Relaxed surfaces of CaMnSb2 (P4/nmm)

Miller indices refer to the conventional cell with roughly a = 4.4 Å, c = 10.6 Å. A slab's termination, or an adsorbate's site, needn't be the most stable one. Unless it was free, the lattice is the bulk crystal's, which may come from another functional.

A (103) slab (8 Ca, 8 Mn and 16 Sb atoms), relaxed in RPBE:
32
Lattice="4.3852 0 0 0 17.2407 0 0 0 24.94" pbc="T T F"
Sb 3.289 6.165 7.452
Sb 1.096 11.733 7.599
Mn 1.096 14.397 7.779
Ca 3.289 9.42 8.334
Sb 1.096 4.501 8.383
Ca 1.096 1.006 8.605
Sb 3.289 15.761 8.552
Mn 3.289 12.935 8.877
Sb 3.289 2.749 10.409
Mn 1.096 11.388 10.366
Sb 1.096 8.602 10.538
Ca 3.289 6.011 10.799
Ca 1.096 15.017 11.192
Sb 3.289 12.483 11.647
Sb 1.096 1.213 11.729
Mn 3.289 9.748 11.791
Mn 1.096 7.98 13.185
Sb 3.289 16.513 13.245
Sb 1.096 5.245 13.327
Ca 3.289 2.71 13.782
Ca 1.096 11.716 14.175
Sb 3.289 9.127 14.438
Mn 3.289 6.34 14.608
Sb 1.096 14.978 14.566
Mn 1.096 4.793 16.097
Sb 1.096 1.967 16.422
Ca 3.289 16.722 16.368
Ca 1.096 8.308 16.641
Sb 3.289 13.225 16.591
Mn 3.289 3.33 17.195
Sb 3.289 5.995 17.375
Sb 1.096 11.562 17.52

A (103) slab with H added as an adsorbate (16 Ca, 1 H, 16 Mn and 32 Sb atoms, net moment 0.1 μB), relaxed in RPBE with the first 32 atoms held:
65
Lattice="8.7705 0 0 0 17.2407 0 0 0 24.94" pbc="T T F"
Sb 3.289 6.165 6.202
Sb 7.674 6.165 6.202
Sb 1.096 11.733 6.349
Sb 5.482 11.733 6.349
Mn 1.096 14.397 6.529
Mn 5.482 14.397 6.529
Sb 1.096 4.501 7.133
Sb 5.482 4.501 7.133
Ca 3.289 9.42 7.084
Ca 7.674 9.42 7.084
Sb 3.289 15.761 7.302
Sb 7.674 15.761 7.302
Ca 1.096 1.006 7.355
Ca 5.482 1.006 7.355
Mn 3.289 12.935 7.627
Mn 7.674 12.935 7.627
Mn 1.096 11.388 9.116
Mn 5.482 11.388 9.116
Sb 3.289 2.749 9.159
Sb 7.674 2.749 9.159
Sb 1.096 8.602 9.288
Sb 5.482 8.602 9.288
Ca 3.289 6.011 9.549
Ca 7.674 6.011 9.549
Ca 1.096 15.017 9.942
Ca 5.482 15.017 9.942
Sb 3.289 12.483 10.397
Sb 7.674 12.483 10.397
Sb 1.096 1.213 10.479
Sb 5.482 1.213 10.479
Mn 3.289 9.748 10.541
Mn 7.674 9.748 10.541
Mn 1.096 8.015 11.938
Mn 5.482 8.015 11.938
Sb 1.106 5.288 12.028
Sb 5.472 5.288 12.028
Sb 7.674 16.466 11.994
Sb 3.289 16.515 12.078
Ca 3.289 2.739 12.532
Ca 7.674 2.764 12.453
Ca 1.094 11.719 12.906
Ca 5.484 11.719 12.906
Sb 3.289 9.136 13.203
Sb 7.674 9.136 13.209
Mn 7.674 6.348 13.328
Mn 3.289 6.342 13.356
Sb 1.11 15.004 13.384
Sb 5.468 15.004 13.384
Mn 1.096 4.737 14.777
Mn 5.481 4.737 14.777
Sb 1.019 1.995 14.902
Sb 5.559 1.995 14.902
Ca 7.674 16.779 15.109
Ca 3.289 16.95 15.318
Ca 1.13 8.185 15.396
Ca 5.448 8.185 15.396
Sb 3.289 13.181 15.387
Sb 7.674 13.154 15.359
Mn 7.674 3.293 15.872
Sb 3.289 5.776 16.089
Sb 7.674 5.946 16.089
Mn 3.289 2.931 16.151
Sb 1.104 11.493 16.24
Sb 5.474 11.493 16.24
H 3.289 1.39 16.992

A (103) slab with Cl added as an adsorbate (16 Ca, 1 Cl, 16 Mn and 32 Sb atoms, net moment 0.1 μB), relaxed in RPBE with the first 32 atoms held:
65
Lattice="8.7705 0 0 0 17.2407 0 0 0 24.94" pbc="T T F"
Sb 3.289 6.165 6.202
Sb 7.674 6.165 6.202
Sb 1.096 11.733 6.349
Sb 5.482 11.733 6.349
Mn 1.096 14.397 6.529
Mn 5.482 14.397 6.529
Sb 1.096 4.501 7.133
Sb 5.482 4.501 7.133
Ca 3.289 9.42 7.084
Ca 7.674 9.42 7.084
Sb 3.289 15.761 7.302
Sb 7.674 15.761 7.302
Ca 1.096 1.006 7.355
Ca 5.482 1.006 7.355
Mn 3.289 12.935 7.627
Mn 7.674 12.935 7.627
Mn 1.096 11.388 9.116
Mn 5.482 11.388 9.116
Sb 3.289 2.749 9.159
Sb 7.674 2.749 9.159
Sb 1.096 8.602 9.288
Sb 5.482 8.602 9.288
Ca 3.289 6.011 9.549
Ca 7.674 6.011 9.549
Ca 1.096 15.017 9.942
Ca 5.482 15.017 9.942
Sb 3.289 12.483 10.397
Sb 7.674 12.483 10.397
Sb 1.096 1.213 10.479
Sb 5.482 1.213 10.479
Mn 3.289 9.748 10.541
Mn 7.674 9.748 10.541
Mn 1.096 7.999 11.929
Mn 5.482 7.979 11.928
Sb 1.096 5.274 12.029
Sb 5.482 5.248 12.068
Sb 3.31 16.497 12.088
Sb 7.653 16.497 12.088
Ca 3.303 2.705 12.528
Ca 7.66 2.705 12.528
Ca 1.096 11.663 12.842
Ca 5.482 11.706 12.862
Sb 3.296 9.121 13.182
Sb 7.667 9.121 13.182
Mn 3.285 6.343 13.333
Mn 7.678 6.343 13.333
Sb 1.096 14.945 13.278
Sb 5.482 15.017 13.451
Mn 5.482 4.779 14.845
Mn 1.096 4.874 14.793
Sb 1.096 2.135 14.962
Sb 5.482 1.96 15.184
Sb 3.292 13.1 15.228
Sb 7.671 13.1 15.228
Ca 1.096 8.285 15.383
Ca 5.482 8.283 15.392
Ca 3.033 16.67 15.389
Ca 7.931 16.67 15.389
Mn 3.287 3.339 15.928
Mn 7.676 3.339 15.928
Sb 3.292 6.005 16.104
Sb 7.671 6.005 16.104
Sb 1.096 11.506 16.204
Sb 5.482 11.519 16.228
Cl 1.096 16.317 17.237

A (103) slab (16 Ca, 16 Mn and 32 Sb atoms), relaxed in RPBE with the first 32 atoms held:
64
Lattice="8.7705 0 0 0 17.2407 0 0 0 24.94" pbc="T T F"
Sb 3.289 6.165 6.202
Sb 7.674 6.165 6.202
Sb 1.096 11.733 6.349
Sb 5.482 11.733 6.349
Mn 1.096 14.397 6.529
Mn 5.482 14.397 6.529
Sb 1.096 4.501 7.133
Sb 5.482 4.501 7.133
Ca 3.289 9.42 7.084
Ca 7.674 9.42 7.084
Sb 3.289 15.761 7.302
Sb 7.674 15.761 7.302
Ca 1.096 1.006 7.355
Ca 5.482 1.006 7.355
Mn 3.289 12.935 7.627
Mn 7.674 12.935 7.627
Mn 1.096 11.388 9.116
Mn 5.482 11.388 9.116
Sb 3.289 2.749 9.159
Sb 7.674 2.749 9.159
Sb 1.096 8.602 9.288
Sb 5.482 8.602 9.288
Ca 3.289 6.011 9.549
Ca 7.674 6.011 9.549
Ca 1.096 15.017 9.942
Ca 5.482 15.017 9.942
Sb 3.289 12.483 10.397
Sb 7.674 12.483 10.397
Sb 1.096 1.213 10.479
Sb 5.482 1.213 10.479
Mn 3.289 9.748 10.541
Mn 7.674 9.748 10.541
Mn 1.096 7.988 11.935
Mn 5.482 7.987 11.934
Sb 3.29 16.5 11.988
Sb 7.673 16.5 11.988
Sb 1.096 5.252 12.072
Sb 5.482 5.25 12.07
Ca 3.29 2.711 12.521
Ca 7.673 2.711 12.521
Ca 1.096 11.719 12.916
Ca 5.482 11.716 12.922
Sb 3.289 9.131 13.188
Sb 7.674 9.131 13.188
Sb 1.096 14.983 13.301
Sb 5.482 14.977 13.306
Mn 3.289 6.342 13.353
Mn 7.674 6.342 13.353
Mn 1.096 4.792 14.838
Mn 5.482 4.793 14.838
Ca 3.289 16.719 15.117
Ca 7.674 16.719 15.117
Sb 1.096 1.965 15.152
Sb 5.482 1.964 15.16
Ca 1.096 8.303 15.385
Ca 5.482 8.305 15.387
Sb 3.291 13.223 15.356
Sb 7.672 13.223 15.356
Mn 3.288 3.329 15.925
Mn 7.676 3.329 15.925
Sb 3.289 5.992 16.119
Sb 7.674 5.992 16.119
Sb 1.096 11.558 16.258
Sb 5.482 11.562 16.269

A (102) slab (6 Ca, 6 Mn and 12 Sb atoms), relaxed in RPBE with the first 8 atoms held:
24
Lattice="4.3852 0 0 0 14.1807 0 0 0 23.6348" pbc="T T F"
Sb 1.096 2.344 10.956
Mn 1.096 9.434 10.956
Ca 1.096 13.17 11.106
Sb 1.096 6.76 11.641
Sb 3.289 10.753 11.993
Ca 3.289 4.343 12.529
Sb 3.289 0.988 12.679
Mn 3.289 8.078 12.679
Sb 1.096 4.823 7.26
Mn 1.096 11.964 7.837
Ca 1.096 1.595 7.885
Sb 1.096 9.339 8.18
Sb 3.289 13.417 8.362
Sb 3.289 3.854 9.001
Ca 3.289 7.045 9.094
Mn 3.289 10.717 9.196
Mn 1.096 6.796 14.439
Ca 1.096 10.467 14.539
Sb 1.096 13.659 14.633
Sb 1.096 4.095 15.273
Sb 3.289 8.174 15.454
Ca 3.289 1.736 15.75
Mn 3.289 5.549 15.798
Sb 3.289 12.689 16.374

A (102) slab with H added as an adsorbate (12 Ca, 1 H, 12 Mn and 24 Sb atoms, net moment 0.7 μB), relaxed in RPBE with the first 32 atoms held:
49
Lattice="8.7705 0 0 0 14.1807 0 0 0 23.6348" pbc="T T F"
Sb 1.096 4.823 6.01
Sb 5.482 4.823 6.01
Ca 1.096 1.595 6.635
Ca 5.482 1.595 6.635
Mn 1.096 11.964 6.587
Mn 5.482 11.964 6.587
Sb 1.096 9.339 6.93
Sb 5.482 9.339 6.93
Sb 3.289 13.417 7.112
Sb 7.674 13.417 7.112
Sb 3.289 3.854 7.751
Sb 7.674 3.854 7.751
Ca 3.289 7.045 7.844
Ca 7.674 7.045 7.844
Mn 3.289 10.717 7.946
Mn 7.674 10.717 7.946
Sb 1.096 2.344 9.706
Sb 5.482 2.344 9.706
Mn 1.096 9.434 9.706
Mn 5.482 9.434 9.706
Ca 1.096 13.17 9.856
Ca 5.482 13.17 9.856
Sb 1.096 6.76 10.391
Sb 5.482 6.76 10.391
Sb 3.289 10.753 10.743
Sb 7.674 10.753 10.743
Ca 3.289 4.343 11.279
Ca 7.674 4.343 11.279
Sb 3.289 0.988 11.429
Sb 7.674 0.988 11.429
Mn 3.289 8.078 11.429
Mn 7.674 8.078 11.429
Mn 1.076 6.748 13.17
Mn 5.501 6.747 13.17
Ca 1.127 10.407 13.304
Ca 5.45 10.408 13.304
Sb 1.104 13.639 13.388
Sb 5.471 13.641 13.389
Sb 1.04 4.07 13.886
Sb 5.536 4.069 13.888
Sb 3.289 7.963 14.219
Sb 7.674 8.163 14.205
Ca 7.675 1.709 14.515
Mn 7.674 5.535 14.484
Ca 3.287 1.832 14.568
Mn 3.288 5.273 14.739
Sb 3.288 12.687 15.134
Sb 7.673 12.664 15.112
H 3.288 3.951 15.777

A (102) slab (12 Ca, 12 Mn and 24 Sb atoms), relaxed in RPBE with the first 32 atoms held:
48
Lattice="8.7705 0 0 0 14.1807 0 0 0 23.6348" pbc="T T F"
Sb 1.096 4.823 6.01
Sb 5.482 4.823 6.01
Ca 1.096 1.595 6.635
Ca 5.482 1.595 6.635
Mn 1.096 11.964 6.587
Mn 5.482 11.964 6.587
Sb 1.096 9.339 6.93
Sb 5.482 9.339 6.93
Sb 3.289 13.417 7.112
Sb 7.674 13.417 7.112
Sb 3.289 3.854 7.751
Sb 7.674 3.854 7.751
Ca 3.289 7.045 7.844
Ca 7.674 7.045 7.844
Mn 3.289 10.717 7.946
Mn 7.674 10.717 7.946
Sb 1.096 2.344 9.706
Sb 5.482 2.344 9.706
Mn 1.096 9.434 9.706
Mn 5.482 9.434 9.706
Ca 1.096 13.17 9.856
Ca 5.482 13.17 9.856
Sb 1.096 6.76 10.391
Sb 5.482 6.76 10.391
Sb 3.289 10.753 10.743
Sb 7.674 10.753 10.743
Ca 3.289 4.343 11.279
Ca 7.674 4.343 11.279
Sb 3.289 0.988 11.429
Sb 7.674 0.988 11.429
Mn 3.289 8.078 11.429
Mn 7.674 8.078 11.429
Mn 1.098 6.797 13.191
Mn 5.479 6.797 13.191
Ca 1.101 10.474 13.291
Ca 5.488 10.471 13.289
Sb 1.108 13.66 13.379
Sb 5.49 13.658 13.378
Sb 1.1 4.098 14.025
Sb 5.48 4.099 14.025
Sb 3.29 8.182 14.205
Sb 7.675 8.174 14.206
Ca 3.296 1.738 14.499
Ca 7.679 1.741 14.499
Mn 3.291 5.555 14.546
Mn 7.676 5.547 14.553
Sb 3.3 12.7 15.121
Sb 7.688 12.703 15.121

A (103) slab with N added as an adsorbate (16 Ca, 16 Mn, 1 N and 32 Sb atoms, net moment 3.2 μB), relaxed in RPBE with the first 32 atoms held:
65
Lattice="8.7705 0 0 0 17.2407 0 0 0 24.94" pbc="T T F"
Sb 3.289 6.165 6.202
Sb 7.674 6.165 6.202
Sb 1.096 11.733 6.349
Sb 5.482 11.733 6.349
Mn 1.096 14.397 6.529
Mn 5.482 14.397 6.529
Sb 1.096 4.501 7.133
Sb 5.482 4.501 7.133
Ca 3.289 9.42 7.084
Ca 7.674 9.42 7.084
Sb 3.289 15.761 7.302
Sb 7.674 15.761 7.302
Ca 1.096 1.006 7.355
Ca 5.482 1.006 7.355
Mn 3.289 12.935 7.627
Mn 7.674 12.935 7.627
Mn 1.096 11.388 9.116
Mn 5.482 11.388 9.116
Sb 3.289 2.749 9.159
Sb 7.674 2.749 9.159
Sb 1.096 8.602 9.288
Sb 5.482 8.602 9.288
Ca 3.289 6.011 9.549
Ca 7.674 6.011 9.549
Ca 1.096 15.017 9.942
Ca 5.482 15.017 9.942
Sb 3.289 12.483 10.397
Sb 7.674 12.483 10.397
Sb 1.096 1.213 10.479
Sb 5.482 1.213 10.479
Mn 3.289 9.748 10.541
Mn 7.674 9.748 10.541
Mn 1.096 7.986 11.932
Mn 5.482 7.986 11.932
Sb 1.089 5.253 12.042
Sb 5.49 5.252 12.041
Sb 3.29 16.497 12.003
Sb 7.675 16.511 12.011
Ca 3.289 2.721 12.521
Ca 7.675 2.739 12.494
Ca 1.096 11.71 12.905
Ca 5.485 11.71 12.905
Sb 3.29 9.118 13.2
Sb 7.675 9.123 13.191
Mn 3.29 6.33 13.299
Sb 1.095 14.985 13.33
Sb 5.486 14.985 13.33
Mn 7.674 6.33 13.351
Mn 1.085 4.769 14.81
Mn 5.494 4.77 14.809
Sb 1.16 1.994 15.102
Sb 5.419 1.995 15.102
Ca 3.29 16.738 15.142
Ca 7.675 16.775 15.137
Sb 3.287 13.188 15.338
Ca 1.094 8.238 15.38
Ca 5.484 8.238 15.381
Sb 7.672 13.2 15.355
Mn 7.675 3.276 15.871
Sb 3.289 5.867 16.039
Sb 7.674 5.945 16.117
Mn 3.289 3.223 16.185
Sb 1.094 11.525 16.239
Sb 5.48 11.525 16.239
N 3.289 2.918 17.682

A (103) slab with S added as an adsorbate (16 Ca, 16 Mn, 1 S and 32 Sb atoms, net moment 0.5 μB), relaxed in RPBE with the first 32 atoms held:
65
Lattice="8.7705 0 0 0 17.2407 0 0 0 24.94" pbc="T T F"
Sb 3.289 6.165 6.202
Sb 7.674 6.165 6.202
Sb 1.096 11.733 6.349
Sb 5.482 11.733 6.349
Mn 1.096 14.397 6.529
Mn 5.482 14.397 6.529
Sb 1.096 4.501 7.133
Sb 5.482 4.501 7.133
Ca 3.289 9.42 7.084
Ca 7.674 9.42 7.084
Sb 3.289 15.761 7.302
Sb 7.674 15.761 7.302
Ca 1.096 1.006 7.355
Ca 5.482 1.006 7.355
Mn 3.289 12.935 7.627
Mn 7.674 12.935 7.627
Mn 1.096 11.388 9.116
Mn 5.482 11.388 9.116
Sb 3.289 2.749 9.159
Sb 7.674 2.749 9.159
Sb 1.096 8.602 9.288
Sb 5.482 8.602 9.288
Ca 3.289 6.011 9.549
Ca 7.674 6.011 9.549
Ca 1.096 15.017 9.942
Ca 5.482 15.017 9.942
Sb 3.289 12.483 10.397
Sb 7.674 12.483 10.397
Sb 1.096 1.213 10.479
Sb 5.482 1.213 10.479
Mn 3.289 9.748 10.541
Mn 7.674 9.748 10.541
Mn 1.091 8.009 11.935
Mn 5.481 8.012 11.935
Sb 1.1 5.282 12.006
Sb 5.47 5.288 12.014
Sb 7.679 16.473 12.022
Sb 3.294 16.496 12.089
Ca 7.649 2.779 12.447
Ca 3.299 2.724 12.56
Ca 1.095 11.699 12.887
Ca 5.483 11.699 12.886
Sb 3.286 9.125 13.2
Sb 7.672 9.133 13.206
Mn 3.282 6.332 13.342
Mn 7.673 6.346 13.322
Sb 1.102 14.991 13.386
Sb 5.49 14.992 13.387
Mn 5.498 4.746 14.768
Mn 1.065 4.781 14.754
Sb 1.065 2.016 14.935
Sb 5.534 2.01 14.941
Ca 7.691 16.813 15.163
Sb 3.293 13.12 15.33
Sb 7.676 13.128 15.342
Ca 1.125 8.175 15.398
Ca 5.444 8.168 15.395
Ca 3.301 16.777 15.411
Mn 7.687 3.297 15.819
Sb 3.285 5.753 16.059
Sb 7.667 5.956 16.09
Sb 1.103 11.475 16.231
Sb 5.482 11.472 16.229
Mn 3.271 2.908 16.304
S 2.99 1.114 17.574
